Relaxed surfaces of Cs2HfI6 (Fm-3m)

Miller indices refer to the conventional cell with roughly a = 11.5 Å. A slab's termination, or an adsorbate's site, needn't be the most stable one. Unless it was free, the lattice is the bulk crystal's, which may come from another functional.

A (111) slab (4 Cs, 2 Hf and 12 I atoms), relaxed in r2SCAN+rVV10:
18
Lattice="8.1881 0 0 -4.0941 7.0911 0 0 0 26.4084" pbc="T T F"
I 0 2.332 8.201
I -2.075 5.925 8.201
I 2.075 5.925 8.201
Cs 4.094 2.364 8.459
Hf 0 0 9.804
I 1.99 1.149 11.507
I 6.198 1.149 11.507
Cs 0 4.727 11.532
I 4.094 4.794 11.507
Cs 0 0 14.876
I -1.99 3.579 14.901
I 1.99 3.579 14.901
I 0 7.025 14.901
Hf 0 4.727 16.605
Cs 4.094 2.364 17.949
I 0 2.396 18.207
I -2.019 5.893 18.207
I 2.019 5.893 18.207

A (331) slab (8 Cs, 4 Hf and 24 I atoms), relaxed in r2SCAN+rVV10:
36
Lattice="8.1881 0 0 4.0941 17.8456 0 0 0 28.2636" pbc="T T F"
I 2.047 1.446 8.171
I 6.141 1.446 8.171
I 8.188 4.673 9.469
Cs 4.094 4.58 9.701
Hf 8.188 1.884 10.034
I 4.094 16.971 10.767
I 2.06 7.984 10.91
I 6.128 7.984 10.91
Cs 8.188 17.199 10.905
I 1.965 2.367 12.106
I 6.223 2.367 12.106
I 4.094 11.223 12.119
Cs 8.188 11.117 12.412
Hf 4.094 8.461 12.807
I 6.223 14.557 13.413
I 10.154 14.557 13.413
Cs 8.188 5.593 13.511
I 4.094 5.695 13.486
Cs 8.188 0.042 14.753
I 8.188 17.786 14.778
I 2.129 8.924 14.851
I 6.059 8.924 14.851
Hf 8.188 15.02 15.457
Cs 4.094 12.364 15.851
I 8.188 12.258 16.144
I 1.965 3.269 16.158
I 6.223 3.269 16.158
Cs 4.094 6.282 17.359
I 6.154 15.497 17.354
I 10.222 15.497 17.354
I 8.188 6.51 17.497
Hf 8.188 3.752 18.23
Cs 4.094 1.056 18.563
I 8.188 0.962 18.794
I 2.047 4.189 20.092
I 6.141 4.189 20.092

A (110) slab (6 Cs, 3 Hf and 18 I atoms), relaxed in r2SCAN+rVV10:
27
Lattice="8.1881 0 0 0 11.5798 0 0 0 28.5893" pbc="T T F"
I 2.046 0 8.182
I 6.142 0 8.182
Hf 0 0 10.096
I 0 2.851 10.181
I 0 8.729 10.181
Cs 4.094 2.671 10.38
Cs 4.094 8.909 10.38
I 1.962 0 12.224
I 6.226 0 12.224
I 2.096 5.79 12.269
I 6.092 5.79 12.269
Cs 0 2.865 14.295
I 4.094 2.945 14.295
Hf 4.094 5.79 14.295
I 4.094 8.635 14.295
Cs 0 8.715 14.295
I 2.096 5.79 16.321
I 6.092 5.79 16.321
I 1.962 0 16.365
I 6.226 0 16.365
Cs 4.094 2.671 18.21
Cs 4.094 8.909 18.21
I 0 2.851 18.408
I 0 8.729 18.408
Hf 0 0 18.494
I 2.046 0 20.407
I 6.142 0 20.407

A (211) slab (10 Cs, 5 Hf and 30 I atoms), relaxed in r2SCAN+rVV10:
45
Lattice="8.1881 0 0 0 20.0567 0 0 0 30.5623" pbc="T T F"
I 0 1.552 8.104
Cs 4.094 1.292 8.476
I 1.986 18.296 9.372
I 6.202 18.296 9.372
Hf 0 20.029 10.479
I 4.094 14.987 10.602
Cs 0 15.071 10.849
I 2.006 1.608 11.633
I 6.182 1.608 11.633
I 2.078 11.702 11.789
I 6.11 11.702 11.789
Hf 4.094 13.338 12.91
I 0 18.448 12.856
Cs 4.094 18.355 12.907
I 0 8.392 13.008
Cs 4.094 8.435 13.236
I 2.003 5.079 14.045
I 6.185 5.079 14.045
I 2.1 15.003 14.11
I 6.088 15.003 14.11
Cs 0 1.722 15.216
I 4.094 1.613 15.271
Hf 0 6.686 15.281
Cs 0 11.649 15.347
I 4.094 11.758 15.291
I 2.003 8.292 16.517
I 6.185 8.292 16.517
I 2.1 18.425 16.452
I 6.088 18.425 16.452
Cs 4.094 4.937 17.326
I 0 4.98 17.555
Hf 4.094 0.033 17.652
I 0 14.98 17.706
Cs 4.094 15.073 17.655
I 2.078 1.669 18.773
I 6.11 1.669 18.773
I 2.006 11.763 18.93
I 6.182 11.763 18.93
Cs 0 18.357 19.713
I 4.094 18.441 19.96
Hf 0 13.399 20.083
I 1.986 15.132 21.191
I 6.202 15.132 21.191
Cs 4.094 12.079 22.086
I 0 11.819 22.458

A (210) slab (8 Cs, 4 Hf and 24 I atoms), relaxed in r2SCAN+rVV10:
36
Lattice="11.5798 0 0 -5.7899 12.9466 0 0 0 29.2344" pbc="T T F"
I -0.18 1.265 8.152
I 5.749 10.339 9.502
Cs 8.608 3.511 9.756
Hf 5.787 12.936 10.626
I 5.88 6.443 10.74
I -2.983 12.909 10.675
I 2.897 12.825 10.807
I -0.036 2.523 11.967
I 5.774 2.594 12.148
Cs -3.127 9.236 12.224
Cs 3.108 9.176 12.247
I 2.962 5.247 13.224
Hf 5.778 5.171 13.289
I 8.656 5.222 13.252
I 5.781 11.753 13.3
I -0.042 11.563 13.364
Cs 2.826 1.314 14.566
I -0.022 7.829 14.576
Cs 8.753 1.276 14.668
I 5.812 7.707 14.658
I 0.009 3.783 15.935
I 5.832 3.973 15.87
Hf 0.012 10.365 15.946
I -2.866 10.314 15.982
I 2.828 10.289 16.01
Cs -2.663 6.3 17.011
Cs 2.682 6.36 16.988
I 0.015 12.942 17.087
I 0.036 0.067 17.267
I 2.893 2.711 18.427
I -0.09 9.093 18.495
Hf 0.003 2.6 18.608
I 8.773 2.627 18.559
Cs -2.818 12.025 19.478
I 0.041 5.197 19.732
I 0.18 1.324 21.083

A (100) slab (6 Cs, 3 Hf and 18 I atoms), relaxed in r2SCAN+rVV10:
27
Lattice="8.1881 0 0 0 8.1881 0 0 0 33.7496" pbc="T T F"
I 4.094 4.094 8.187
Cs 4.094 0 8.666
I 2.073 2.095 11.089
I 6.115 2.095 11.089
Hf 4.094 4.094 11.052
I 2.073 6.093 11.089
I 6.115 6.093 11.089
I 4.094 4.094 13.901
I 0 0 14.033
Cs 4.094 0 13.989
Cs 0 4.094 13.979
Hf 0 0 16.875
I 2.01 2.011 16.875
I 6.178 2.011 16.875
I 2.01 6.177 16.875
I 6.178 6.177 16.875
I 0 0 19.717
Cs 4.094 0 19.761
Cs 0 4.094 19.77
I 4.094 4.094 19.848
I 2.073 2.095 22.661
I 6.115 2.095 22.661
Hf 4.094 4.094 22.697
I 2.073 6.093 22.661
I 6.115 6.093 22.661
Cs 4.094 0 25.084
I 4.094 4.094 25.563

A (111) slab (6 Cs, 3 Hf and 18 I atoms), relaxed in r2SCAN+rVV10 with the first 9 atoms held:
27
Lattice="8.1881 0 0 -4.0941 7.0911 0 0 0 33.094" pbc="T T F"
Cs 0 0 14.876
I -2.011 3.567 14.905
I 2.011 3.567 14.905
I 0 7.049 14.905
Hf 0 4.727 16.547
I 0 2.406 18.189
Cs 4.094 2.364 18.218
I -2.011 5.888 18.189
I 2.011 5.888 18.189
I 0 2.332 8.201
I -2.075 5.925 8.201
I 2.075 5.925 8.201
Cs 4.094 2.364 8.459
Hf 0 0 9.804
I 1.99 1.149 11.507
I 6.198 1.149 11.507
Cs 0 4.727 11.532
I 4.094 4.794 11.507
I 2.104 1.215 21.587
I 6.084 1.215 21.587
Cs 0 4.727 21.562
I 4.094 4.661 21.587
Hf 4.094 2.364 23.29
Cs 0 0 24.635
I 4.094 0.032 24.892
I 2.075 3.53 24.892
I 6.113 3.53 24.892
